Relaxed crystal structures

NiPd2 (R-3m), relaxed in r2SCAN:
{"group": "R-3m", "cell": {"a": 2.73, "c": 19.311}, "sites": [["Ni", "3a", 0, 0, 0], ["Pd", "6c", 0, 0, 0.2277]]}

NiPd (R-3m), relaxed in r2SCAN:
{"group": "R-3m", "cell": {"a": 2.675, "c": 38.023}, "sites": [["Ni", "3a", 0, 0, 0], ["Ni", "6c", 0, 0, 0.1109], ["Pd", "3b", 0, 0, 0.5], ["Pd", "6c", 0, 0, 0.3883]]}

Ni3Pd (R-3m), relaxed in r2SCAN:
{"group": "R-3m", "cell": {"a": 5.117, "c": 18.742}, "sites": [["Pd", "3a", 0, 0, 0], ["Pd", "6c", 0, 0, 0.222], ["Ni", "9e", 0.5, 0, 0], ["Ni", "18h", 0.4942, 0.5058, 0.2228]]}

Ni16N3 (R-3m), relaxed in r2SCAN:
{"group": "R-3m", "cell": {"a": 5.13, "c": 25.307}, "sites": [["Ni", "6c", 0, 0, 0.1268], ["Ni", "6c", 0, 0, 0.2888], ["Ni", "18h", 0.5098, 0.4902, 0.1273], ["Ni", "18h", 0.497, 0.503, 0.2916], ["N", "3a", 0, 0, 0], ["N", "6c", 0, 0, 0.4207]]}

Ni3Pt (R-3m), relaxed in r2SCAN:
{"group": "R-3m", "cell": {"a": 5.129, "c": 18.84}, "sites": [["Pt", "3a", 0, 0, 0], ["Pt", "6c", 0, 0, 0.2225], ["Ni", "9e", 0.5, 0, 0], ["Ni", "18h", 0.4954, 0.5046, 0.2228]]}

Ni3Cu (R-3m), relaxed in r2SCAN:
{"group": "R-3m", "cell": {"a": 4.946, "c": 18.236}, "sites": [["Cu", "3a", 0, 0, 0], ["Cu", "6c", 0, 0, 0.2224], ["Ni", "9e", 0.5, 0, 0], ["Ni", "18h", 0.4992, 0.5008, 0.2223]]}
